Relaxed structures: amorphous SiO2/HfO2 with an oxide layer of 50% Ac and 50% Nb

Each slab has the added oxide between SiO2 below and HfO2 above. Learned potentials melted, quenched and relaxed it. DFT then relaxed only its middle, for up to 12 steps.

A slab (Ac4Hf24Nb4O112Si24), relaxed in r2SCAN:
168
Lattice="10.5 0 0 0 10.5 0 0 0 30" pbc="T T F"
O 1.272 0.677 5.345
O 3.287 2.171 5.312
O 3.533 9.895 5.256
O 3.229 7.18 5.606
O 9.991 2.781 5.699
O 2.45 4.68 5.823
Si 2.821 0.724 5.859
O 9.232 0.253 6.048
O 5.011 3.895 6
Si 0.002 1.269 6.106
O 7.404 2.807 6.156
Si 3.462 3.5 6.219
Si 3.416 8.642 6.287
Si 2.376 6.126 6.517
Si 8.826 3.444 6.627
O 8.62 5.064 6.726
O 0.836 6.633 6.679
Si 6.089 3.212 7.003
O 1.993 8.897 7.083
O 4.726 8.61 7.22
O 7.237 9.408 7.174
Si 8.752 9.887 7.348
O 6.768 6.92 7.42
O 3.221 0.674 7.465
O 9.786 8.64 7.52
Si 0.744 7.982 7.609
O 0.48 1.343 7.666
O 5.498 1.942 7.825
O 3.233 3.182 7.818
Si 7.53 5.58 7.842
Si 6.188 8.374 7.838
O 3.021 6.167 8.032
O 6.457 4.384 8.055
O 9.069 2.975 8.169
Si 3.953 1.817 8.367
O 8.807 0.345 8.667
Si 9.789 1.639 8.726
O 1.091 7.6 9.141
O 8.227 5.719 9.346
Si 2.505 6.83 9.434
O 6.15 8.499 9.415
O 4.134 1.654 9.941
O 3.567 7.94 9.949
O 9.674 1.87 10.352
O 2.174 5.61 10.424
Si 4.964 8.529 10.511
O 6.858 1.504 10.641
Si 8.523 5.299 10.88
Si 5.265 1.139 11.037
O 4.952 10.031 11.049
Si 8.272 2.098 11.217
O 8.159 3.749 11.339
O 10.089 5.456 11.301
O 5.417 7.505 11.647
Si 1.2 5.569 11.722
O 7.697 6.238 11.962
O 4.99 1.698 12.479
O 1.47 4.131 12.506
O 1.466 6.83 12.639
O 8.514 1.399 12.694
Si 6.604 7.241 12.689
O 6.998 8.523 13.585
O 3.788 4.596 13.866
O 5.8 6.472 13.896
Si 2.24 4.086 13.982
Si 9.055 0.757 14.111
Ac 9.338 4.762 14.135
O 9.539 9.709 14.135
O 6.711 3.754 14.275
O 9.116 7.029 14.351
O 2.315 2.587 14.625
Ac 5.511 1.458 14.697
O 10.159 1.815 14.705
Ac 2.379 7.488 14.744
O 2.054 10.235 14.652
O 1.299 5.072 14.846
Nb 5.394 4.821 14.996
Si 9.388 8.387 15.145
O 7.896 0.875 15.271
O 4.814 9.255 15.314
Hf 6.337 7.844 15.469
Nb 1.458 1.105 15.575
O 0.285 8.172 15.98
O 4.179 6.176 16.107
O 6.816 5.843 16.172
O 8.1 8.615 16.207
O 4.805 3.561 16.28
O 9.507 4.957 16.528
O 0.003 0.167 16.704
O 2.697 8.707 17.033
O 5.301 0.872 17.128
Hf 8.915 1.416 17.054
O 7.453 2.852 17.138
O 2.475 0.997 17.151
Nb 4.327 9.693 17.25
O 10.384 2.762 17.424
Si 0.19 4.378 17.534
O 1.738 4.761 17.519
O 5.838 8.503 17.497
Hf 3.745 4.97 17.707
Hf 7.822 4.929 17.849
Hf 0.83 9.082 17.826
Hf 5.773 2.556 18.39
O 5.741 4.686 18.499
O 9.628 8.231 18.528
Hf 7.606 8.696 18.587
O 8.517 0.189 18.666
O 3.757 3.02 18.659
O 9.955 5.033 18.884
O 3.683 6.561 18.922
O 7.696 6.683 18.951
O 3.791 10.196 18.993
O 0.868 0.071 19.376
Hf 2.388 1.667 19.36
O 7.839 3.696 19.509
O 1.316 7.894 19.467
O 5.977 1.342 19.88
O 0.891 2.784 19.979
O 6.378 8.957 20.125
Hf 10.024 6.919 20.214
Hf 9.735 0.047 20.472
Nb 2.695 6.908 20.502
Hf 9.664 3.615 20.556
Hf 4.955 10.351 20.64
Ac 6.143 5.876 20.737
O 1.114 5.86 20.812
O 3.417 1.362 21.008
O 9.106 8.713 21.002
O 8.993 1.753 21.1
O 3.741 5.425 21.142
O 3.568 8.569 21.114
O 8.856 5.443 21.169
O 4.935 0.009 22.733
O 10.187 -0.001 22.747
O 4.936 3.506 22.733
O 10.189 3.501 22.749
O 4.937 7.008 22.729
O 10.188 7.003 22.75
O 2.408 0.003 22.928
O 7.66 0.012 22.939
O 2.411 3.506 22.931
O 7.662 3.509 22.938
O 2.408 7.006 22.927
O 7.664 7.011 22.938
Hf 3.528 1.756 23.214
Hf 8.779 1.759 23.234
Hf 3.527 5.258 23.214
Hf 8.779 5.259 23.234
Hf 3.527 8.756 23.212
Hf 8.778 8.761 23.232
Hf 0.946 0.002 24.327
Hf 6.187 0.011 24.321
Hf 0.948 3.503 24.328
Hf 6.189 3.51 24.321
Hf 0.947 7.004 24.328
Hf 6.189 7.011 24.318
O 2.098 1.752 24.746
O 4.897 1.762 24.689
O 10.156 1.753 24.702
O 2.094 5.257 24.746
O 4.896 5.263 24.688
O 10.151 5.251 24.707
O 2.095 8.751 24.746
O 4.896 8.76 24.685
O 10.152 8.759 24.706
O 7.339 1.762 24.756
O 7.336 5.261 24.751
O 7.336 8.762 24.752

A slab (Ac4Hf24Nb4O112Si24), relaxed in r2SCAN:
168
Lattice="10.5 0 0 0 10.5 0 0 0 30" pbc="T T F"
O 6.418 1.572 5.39
O 6.151 4.342 5.416
O 4.098 6.416 5.391
O 1.29 6.825 5.435
O 9.166 7.465 5.535
O 8.534 3.008 5.563
O 7.341 9.453 5.697
O 0.769 2.7 5.962
Si 6.956 3.012 5.959
O 10.021 4.987 6.025
Si 5.498 5.743 6.023
O 6.619 6.899 5.967
O 4.811 10.078 5.955
Si 6.309 0.128 6.149
Si 2.75 7.057 6.13
Si 10.364 6.546 6.165
Si 7.791 7.989 6.25
O 2.642 0.963 6.42
Si 9.867 3.431 6.37
O 2.774 8.665 6.361
Si 3.431 10.082 6.784
Si 2.055 2.389 6.918
O 3.116 3.634 6.938
O 5.06 5.32 7.53
O 2.64 6.227 7.524
O 6.863 2.955 7.592
O 6.517 0.387 7.734
O 10.346 6.828 7.776
O 9.66 3.035 7.945
Si 3.524 4.917 7.883
O 8.091 8.083 7.857
O 3.594 10.123 8.39
O 1.585 2.335 8.476
Si 6.589 1.735 8.62
Si 9.029 7.041 8.696
O 8.13 5.674 8.87
Si 0.124 2.586 9.215
O 5.177 2.054 9.361
O 3.372 4.596 9.433
O 10.257 1.153 9.948
O 7.608 1.492 9.876
O 1.601 9.823 9.869
Si 3.203 9.859 9.902
O 9.555 7.681 10.03
O 5.897 4.771 10.241
O 0.072 3.837 10.315
Si 7.306 5.542 10.3
O 3.86 8.479 10.47
Si 4.35 4.667 10.707
Si 0.609 0.073 10.905
O 3.667 0.582 10.852
Si 4.677 1.816 10.885
O 6.991 7.036 10.872
O 1.66 7.257 10.866
O 7.333 9.655 11.134
Si 0.133 7.651 11.215
Si 7.412 0.777 11.333
O 8.268 4.701 11.285
O 4.162 3.241 11.484
Si 3.145 7.406 11.468
Si 9.873 4.656 11.581
O 3.928 5.981 11.553
O 10.476 9.214 11.697
O 5.91 1.319 11.857
Si 7.058 8.26 11.917
O 1.27 0.946 12.029
O 10.232 6.253 12.004
O 8.296 1.132 12.614
O 5.669 8.424 12.738
O 10.178 3.972 12.976
O 3.065 7.997 12.99
O 8.136 7.932 13.094
Ac 0.031 1.7 13.787
Nb 4.462 8.366 14.223
Ac 6.458 0.97 14.569
O 1.877 3.183 14.696
Si 8.093 8.02 14.734
O 4.417 10.191 14.66
O 2.124 6.132 14.837
Ac 10.279 5.454 15.021
O 9.604 8.472 15.168
O 6.865 9.015 15.208
O 4.891 6.903 15.311
O 1.299 0.042 15.482
O 9.105 3.369 15.45
O 7.92 6.632 15.542
O 8.913 0.616 15.581
O 4.049 1.791 15.856
O 3.256 8.534 15.978
Nb 2.756 3.188 16.249
Nb 2.997 6.578 16.331
Hf 3.078 0.046 16.43
O 3.776 4.747 16.534
Hf 10.24 9.846 16.472
O 6.756 1.83 16.918
Hf 8.694 2.23 16.901
O 1.091 4.217 16.992
O 1.349 7.118 17.176
Ac 6.389 7.631 17.431
O 2.132 1.684 17.47
O 10.009 0.979 17.789
O 4.208 6.811 18.212
O 1.45 9.816 18.166
O 4.325 10.194 18.196
O 9.557 8.944 18.263
O 7.013 9.831 18.379
O 9.234 3.363 18.51
Hf 5.877 1.072 18.6
O 4.603 2.621 18.581
O 9.723 6.217 18.635
Hf 0.47 4.578 18.817
Hf 0.743 7.833 18.964
Nb 0.999 1.099 19.06
O 1.577 2.982 19.569
O 1.759 5.898 19.559
O 7.518 1.325 19.829
Hf 8.449 9.641 19.797
O 7.477 7.843 19.864
Hf 3.624 6.428 20.082
O 2.347 8.234 20.132
Hf 3.708 9.671 20.139
Hf 3.545 2.693 20.177
O 7.327 4.697 20.172
O 2.401 0.74 20.306
Hf 8.379 3.081 20.305
Hf 8.58 6.287 20.288
O 10.126 0.901 20.446
O 4.892 0.976 20.606
O 4.301 4.546 20.599
O 9.985 8.001 20.649
O 9.943 4.496 20.715
O 4.838 8.054 20.665
O 3.601 2.773 22.296
O 8.851 2.773 22.299
O 3.601 6.275 22.296
O 8.851 6.274 22.298
O 3.601 9.773 22.295
O 8.851 9.771 22.297
O 0.878 2.77 22.498
O 6.13 2.772 22.494
O 0.878 6.27 22.496
O 6.13 6.271 22.493
O 0.879 9.77 22.495
O 6.129 9.773 22.492
Hf 5.018 1.023 22.78
Hf 10.268 1.018 22.783
Hf 5.017 4.523 22.779
Hf 10.266 4.519 22.784
Hf 5.017 8.022 22.778
Hf 10.266 8.019 22.783
Hf 2.354 2.769 23.883
Hf 7.603 2.771 23.883
Hf 2.354 6.269 23.883
Hf 7.603 6.271 23.883
Hf 2.355 9.768 23.882
Hf 7.602 9.771 23.882
O 1.209 1.018 24.308
O 3.651 1.021 24.252
O 6.458 1.022 24.305
O 8.9 1.02 24.256
O 1.209 4.52 24.311
O 3.649 4.522 24.251
O 6.458 4.523 24.307
O 8.899 4.523 24.257
O 1.21 8.02 24.308
O 3.651 8.022 24.254
O 6.459 8.022 24.305
O 8.9 8.022 24.258

A slab (Ac4Hf24Nb4O112Si24), relaxed in r2SCAN:
168
Lattice="10.5 0 0 0 10.5 0 0 0 30" pbc="T T F"
O 2.559 4.74 5.286
O 4.433 6.752 5.299
O 5.259 4.156 5.355
O 10.474 4.151 5.623
Si 4.066 5.213 5.733
O 2.59 8.597 5.732
O 5.955 1.586 5.84
O 5.133 9.379 5.795
O 7.864 3.404 6.033
O 10.284 9.016 6.011
Si 4.122 8.143 6.139
Si 6.244 3.152 6.22
Si 1.242 4.993 6.237
O 0.971 6.608 6.269
O 7.634 10.082 6.297
Si 1.165 8.214 6.44
Si 6.064 0.06 6.454
Si 9.262 3.897 6.698
Si 8.955 9.348 6.936
O 3.843 5.244 7.332
O 9.126 5.378 7.339
O 8.441 7.936 7.51
O 4.256 7.725 7.737
O 5.896 3.523 7.766
O 1.379 4.453 7.789
O 9.848 2.943 7.912
O 5.434 0.229 7.954
O 1.408 8.662 7.973
O 6.817 6.023 8.113
Si 8.358 6.497 8.19
O 9.446 10.3 8.15
Si 3.867 6.323 8.526
Si 6.134 4.733 8.827
Si 0.545 3.571 8.886
O 2.445 6.54 9.163
Si 1.679 7.938 9.421
Si 5.874 0.294 9.501
Si 9.05 0.453 9.598
O 7.435 0.638 9.596
O 4.828 5.542 9.568
O 1.588 2.722 9.781
O 8.591 6.544 9.768
O 10.351 4.687 9.878
O 9.611 1.857 10.123
O 4.935 1.432 10.153
O 6.806 4.178 10.156
O 0.357 7.438 10.156
O 5.669 9.451 10.417
Si 9.963 6.158 10.514
O 2.542 8.656 10.624
O 9.573 9.944 10.807
Si 1.618 2.423 11.403
Ac 8.552 3.419 11.639
Si 4.623 1.668 11.735
O 1.117 0.919 11.779
O 3.228 2.543 11.794
O 2.787 6.222 11.917
Si 2.946 7.817 11.99
Si 5.408 9.437 12.03
Si 10.181 0.238 12.097
Ac 4.901 4.84 12.149
O 9.756 5.871 12.053
O 0.762 3.45 12.273
O 4.533 8.09 12.337
O 4.454 0.202 12.414
O 5.766 2.575 12.378
O 8.944 1.131 12.782
O 6.784 9.548 12.883
O 7.116 5.022 13.035
O 2.015 8.187 13.278
O 10.472 9.746 13.352
Ac 1.032 5.477 13.623
Nb 7.792 0.13 14.148
Si 0.843 8.757 14.266
O 3.369 4.595 14.365
Si 7.793 5.269 14.446
O 9.306 4.523 14.601
O 10.455 7.516 14.787
O 7.787 6.78 14.91
O 6.478 0.79 15.133
O 8.583 9.498 15.31
O 8.905 1.635 15.554
O 7.142 4.301 15.604
O 1.578 9.317 15.621
Nb 8.971 3.298 16.223
Nb 3.495 5.005 16.157
O 2.181 6.376 16.341
Hf 8.861 7.686 16.298
O 5.1 5.83 16.369
O 3.683 3.523 17.236
Nb 1.938 8.246 17.184
O 10.47 3.473 17.309
Hf 6.502 4.904 17.518
O 3.763 8.435 17.486
O 7.658 8.7 17.507
Ac 7.221 0.592 17.57
O 7.7 3.133 17.604
O 8.009 6.178 17.635
O 0.001 7.674 17.619
O 1.567 9.383 18.705
O 5.214 1.276 18.925
O 9.447 1.323 18.947
O 5.715 6.491 18.974
O 2.101 1.591 19.061
O 5.623 3.974 19.069
O 2.292 6.982 19.15
Hf 0.427 2.792 19.227
Hf 3.848 2.888 19.292
O 2.045 4.095 19.274
Hf 7.53 7.593 19.259
Hf 4.235 7.955 19.401
O 6.02 9.106 19.573
Hf 0.232 7.989 19.724
O 8.894 9.049 19.775
O 9.173 6.453 19.969
Hf 2.089 0.215 20.548
Hf 5.462 0.265 20.62
O 10.305 4.204 20.612
Hf 2.289 5.524 20.632
O 3.716 9.501 20.566
Hf 9.277 0.307 20.654
Hf 5.76 5.254 20.727
O 3.95 4.221 20.889
O 7.635 4.428 20.882
O 7.367 0.977 20.988
Si 9.064 5.162 20.988
O 0.495 9.538 21
O 3.827 1.53 21.096
O 0.435 1.592 21.087
O 4.009 6.732 21.072
O 0.728 6.766 21.215
O 7.024 6.954 21.173
O 2.153 0.333 22.768
O 5.651 0.333 22.768
O 9.154 0.333 22.768
O 2.151 5.584 22.767
O 5.652 5.584 22.767
O 9.154 5.584 22.765
O 2.152 2.858 22.96
O 5.652 2.859 22.962
O 9.15 2.859 22.96
O 2.151 8.11 22.958
O 5.652 8.11 22.962
O 9.152 8.11 22.96
Hf 0.401 1.744 23.25
Hf 0.401 6.994 23.249
Hf 3.901 6.995 23.249
Hf 7.401 6.995 23.249
Hf 3.902 1.744 23.251
Hf 7.401 1.744 23.251
Hf 2.152 4.33 24.349
Hf 5.652 4.331 24.35
Hf 9.152 4.331 24.35
Hf 2.152 9.58 24.351
Hf 5.653 9.58 24.352
Hf 9.153 9.58 24.352
O 0.403 0.375 24.725
O 3.902 0.374 24.726
O 7.402 0.373 24.725
O 0.401 5.625 24.723
O 3.901 5.624 24.723
O 7.404 5.624 24.723
O 0.401 3.183 24.773
O 3.902 3.183 24.776
O 7.401 3.182 24.778
O 0.402 8.432 24.774
O 3.901 8.432 24.775
O 7.402 8.432 24.777

A slab (Ac4Hf24Nb4O112Si24), relaxed in r2SCAN:
168
Lattice="10.5 0 0 0 10.5 0 0 0 30" pbc="T T F"
O 8.712 0.802 5.325
O 0.924 1.578 5.439
O 3.571 0.845 5.492
O 3.072 6.178 5.481
O 9.361 3.34 5.567
O 2.744 3.464 5.581
O 6.132 10.405 5.723
O 8.337 8.736 5.766
Si 9.87 1.815 5.904
O 0.664 5.128 5.888
Si 2.43 1.911 6.009
O 8.807 6.131 5.976
O 4.128 8.732 5.951
Si 2.249 4.91 6.129
Si 7.721 10.218 6.068
Si 4.583 10.281 6.25
Si 9.651 4.77 6.311
Si 3.612 7.319 6.537
Si 8.448 7.494 6.807
O 4.711 6.505 7.415
O 9.931 1.533 7.508
O 7.008 7.413 7.5
O 2.352 7.602 7.546
O 2.51 1.845 7.636
O 7.852 10.403 7.681
O 2.392 4.998 7.754
O 4.439 0.126 7.853
O 9.295 4.494 7.883
O 9.434 7.773 8.085
O 7.606 2.42 8.177
O 6.715 4.896 8.265
Si 6.062 6.389 8.275
Si 8.604 1.15 8.362
Si 7.96 3.932 8.636
Si 2.115 6.365 8.585
Si 3.667 1.329 8.654
O 4.771 2.489 9.03
O 0.66 6.26 9.233
Si 9.989 7.319 9.518
O 3.129 6.528 9.845
O 5.768 6.869 9.772
O 8.997 0.848 9.886
O 2.999 0.652 9.954
O 8.243 4.037 10.229
O 0.116 8.571 10.33
O 8.868 6.596 10.428
Si 4.385 7.277 10.522
O 4.226 8.87 10.519
Si 4.467 2.862 10.643
O 2.876 3.268 10.861
O 0.349 2.249 11.136
O 5.301 4.133 11.174
Si 8.485 5.265 11.258
Si 9.537 1.271 11.356
O 4.835 1.556 11.533
Nb 3.684 10.392 11.59
Si 1.767 2.608 11.84
Si 0.531 9.095 11.796
O 4.628 6.608 12.002
O 2.105 9.325 11.996
O 7.16 5.607 12.125
O 10.187 10.45 12.12
Si 5.574 5.314 12.238
O 8.392 1.807 12.309
O 9.622 4.844 12.31
O 2.412 1.319 12.607
O 5.203 9.775 12.683
O 0.044 8.061 12.972
O 1.355 3.643 13.079
Si 10.411 4.279 13.596
O 5.322 4.808 13.789
O 7.763 8.87 13.791
Ac 7.254 2.337 14.268
Nb 5.711 9.145 14.342
O 9.689 3.075 14.427
Nb 9.42 8.578 14.412
O 0.148 5.438 14.692
O 3.766 9.094 14.681
O 6.005 7.199 14.78
Ac 1.081 1.431 14.853
O 6.33 0.149 15.077
O 7.504 4.904 15.093
Si 6.023 5.627 15.077
O 10.102 10.007 15.308
O 2.82 2.78 15.829
O 9.402 7.473 15.953
Hf 9.116 5.537 16.217
Si 3.401 8.974 16.253
O 5.163 5.284 16.429
Ac 2.54 5.132 16.451
O 2.419 7.731 16.603
O 7.855 2.213 16.735
O 2.56 10.334 16.688
O 4.889 8.876 16.929
O 5.091 1.815 16.983
O 0.894 1.955 17.293
O 0.206 5.04 17.313
Hf 3.086 1.748 17.53
O 7.635 6.022 17.528
Ac 0.509 8.832 17.933
Nb 6.622 1.789 17.969
O 3.419 3.605 18.414
Hf 6.014 5.494 18.387
O 7.017 10.414 18.381
O 6.375 3.59 18.822
Hf 5.494 9.129 18.841
O 4.297 0.209 18.909
O 9.706 0.208 18.901
O 9.249 3.627 18.979
O 4.796 7.085 18.966
O 9.706 7.066 19.01
Hf 0.098 2.031 19.107
O 1.957 6.166 19.198
Hf 0.161 5.273 19.309
O 1.994 1.329 19.481
O 2.078 8.846 19.864
O 7.146 1.729 20.093
O 1.143 3.656 20.106
O 7.08 8.663 20.097
O 7.039 5.568 20.217
Hf 8.302 0.008 20.319
Hf 3.274 7.139 20.335
Hf 3.103 3.522 20.402
Hf 7.899 3.619 20.432
Hf 3.099 0.016 20.491
Hf 8.359 7.177 20.495
O 4.024 5.265 20.902
O 4.417 8.888 20.877
O 9.508 1.796 20.957
O 4.084 1.877 20.996
O 9.473 5.34 20.988
O 9.461 8.885 21.01
O 3.007 0.096 22.586
O 8.26 0.091 22.584
O 3.008 3.584 22.577
O 8.263 3.602 22.576
O 3.014 7.073 22.583
O 8.266 7.102 22.575
O 0.286 0.092 22.791
O 5.532 0.094 22.78
O 0.285 3.595 22.778
O 5.537 3.593 22.764
O 0.293 7.096 22.775
O 5.539 7.089 22.766
Hf 4.416 1.845 23.067
Hf 9.674 1.845 23.069
Hf 4.417 5.339 23.061
Hf 9.673 5.348 23.062
Hf 4.425 8.839 23.064
Hf 9.673 8.843 23.074
Hf 1.758 0.091 24.174
Hf 7.005 0.095 24.165
Hf 1.757 3.591 24.166
Hf 7.001 3.597 24.157
Hf 1.756 7.087 24.168
Hf 7.007 7.093 24.157
O 3.047 1.844 24.543
O 8.293 1.851 24.531
O 3.047 5.331 24.537
O 8.294 5.352 24.528
O 3.049 8.835 24.531
O 8.296 8.844 24.54
O 0.606 1.846 24.599
O 5.854 1.85 24.59
O 0.604 5.345 24.595
O 5.852 5.344 24.586
O 0.608 8.837 24.604
O 5.858 8.841 24.588

A slab (Ac4Hf24Nb4O112Si24), relaxed in r2SCAN:
168
Lattice="10.5 0 0 0 10.5 0 0 0 30" pbc="T T F"
O 4.519 5.859 5.289
O 6.736 7.377 5.428
O 4.384 8.617 5.39
O 4.951 3.143 5.623
O 5.227 0.574 5.825
O 8.844 5.83 5.766
Si 5.155 7.275 5.812
O 8.979 3.137 5.965
O 2.621 10.382 6.077
O 0.638 4.596 6.222
Si 4.517 4.554 6.28
Si 4.161 9.939 6.297
Si 8.043 7.101 6.363
O 9.036 8.365 6.425
O 8.569 0.456 6.471
O 1.422 2.11 6.532
Si 9.541 4.578 6.481
Si 5.426 1.963 6.64
Si 8.461 1.982 6.987
O 3.075 4.313 6.973
Si 1.598 0.597 7.113
Si 1.624 3.633 7.087
O 6.899 2.22 7.206
Si 9.264 9.726 7.261
O 0.322 10.137 7.306
O 5.689 4.797 7.387
O 5.017 7.252 7.438
O 7.51 6.721 7.86
O 4.37 9.854 7.936
O 4.508 1.939 7.994
O 9.303 4.631 8.115
Si 6.006 6.187 8.159
O 9.339 2.092 8.368
O 2.257 0.732 8.592
O 1.1 3.578 8.64
O 8.564 9.489 8.728
Si 3.866 0.668 8.778
Si 10.008 3.449 9
O 5.768 5.917 9.756
O 4.157 0.975 10.293
Si 8.346 9.379 10.356
O 9.914 3.584 10.577
O 7.341 3.967 10.607
O 6.802 9.84 10.676
O 4.814 3.628 10.828
O 0.506 6.568 10.756
O 8.497 7.749 10.756
Si 5.959 4.779 10.905
Si 4.525 2.124 11.351
O 9.28 10.092 11.438
Si 8.671 3.977 11.495
Si 9.579 6.848 11.509
O 2.274 8.356 11.936
O 4.57 9.597 11.991
Si 6.033 10.295 12.044
O 5.77 1.433 12.119
O 8.851 5.494 12.083
Si 1.4 7.011 12.1
O 3.187 2.357 12.253
O 6.024 5.352 12.438
O 8.652 2.954 12.731
O 2.173 5.838 12.796
O 10.402 7.502 12.824
O 0.579 1.76 12.851
Si 3.306 9.18 12.893
Si 2.157 1.614 13.264
O 2.44 0.019 13.404
O 6.815 9.862 13.382
Si 9.908 2.534 13.678
Ac 9.153 9.593 13.75
O 7.774 7.335 14.128
Nb 7.055 5.681 14.16
O 3.806 8.451 14.2
O 0.024 3.885 14.313
Ac 3.543 4.669 14.288
O 2.421 2.336 14.665
O 5.818 3.513 14.682
O 9.289 1.524 14.779
O 5.642 6.16 15.151
O 8.328 4.787 15.327
Ac 5.693 8.764 15.55
O 5.125 0.846 15.742
Si 9.864 4.409 15.719
O 2.943 6.362 15.926
Nb 5.668 2.515 16.204
O 0.15 5.726 16.189
O 8.001 10.262 16.223
Ac 2.612 0.683 16.528
O 0.213 0.491 16.836
Nb 9.041 1.159 16.818
O 3.998 3.258 16.804
O 10.192 3.256 16.816
O 7.425 2.62 16.985
Nb 1.597 6.598 17.039
O 0.73 8.273 16.992
O 3.859 9.152 17.035
O 1.861 4.952 18.357
O 9.132 2.102 18.73
O 5.499 2.217 18.679
O 2.109 2.293 18.687
O 5.652 4.715 18.654
O 9.04 4.693 18.748
O 5.72 7.545 18.709
O 9.029 10.068 18.685
O 2.301 7.434 18.753
O 9.047 7.559 18.808
O 2.091 10.027 18.789
O 5.757 10.039 18.763
Hf 3.886 3.545 18.903
Hf 0.285 3.573 18.906
Hf 0.272 8.904 18.93
Hf 7.334 3.579 19.017
Hf 3.957 8.881 18.987
Hf 7.373 8.846 19.212
Hf 9.09 6.15 20.243
Hf 5.586 6.173 20.199
Hf 5.612 0.934 20.273
Hf 9.121 0.894 20.349
Hf 2.097 0.956 20.28
O 3.774 5.047 20.292
Hf 2.085 6.172 20.303
O 0.371 5.038 20.419
O 7.324 5.075 20.495
O 0.331 10.326 20.499
O 3.882 10.356 20.467
O 0.408 7.616 20.619
O 0.343 2.373 20.668
O 3.855 2.378 20.675
O 7.342 2.357 20.665
O 3.906 7.564 20.711
O 7.388 10.292 20.651
O 7.334 7.573 20.756
O 2.116 1.214 22.392
O 5.609 1.212 22.393
O 9.103 1.212 22.394
O 2.113 6.47 22.367
O 5.606 6.466 22.372
O 9.105 6.467 22.368
O 2.113 3.741 22.577
O 5.609 3.739 22.588
O 9.109 3.738 22.583
O 2.115 8.997 22.566
O 5.618 8.995 22.569
O 9.113 8.996 22.566
Hf 0.364 7.881 22.846
Hf 3.865 7.878 22.847
Hf 7.363 7.877 22.85
Hf 0.361 2.626 22.875
Hf 3.86 2.623 22.88
Hf 7.358 2.624 22.881
Hf 2.112 5.219 23.956
Hf 5.609 5.219 23.963
Hf 9.11 5.218 23.958
Hf 2.116 10.457 23.97
Hf 5.616 10.457 23.973
Hf 9.114 10.456 23.971
O 0.363 1.252 24.345
O 0.36 6.511 24.317
O 3.858 6.51 24.325
O 7.358 6.511 24.326
O 3.862 1.251 24.354
O 7.358 1.253 24.355
O 0.363 4.071 24.392
O 3.857 4.068 24.4
O 7.361 4.071 24.398
O 0.365 9.308 24.384
O 3.866 9.307 24.384
O 7.367 9.308 24.389
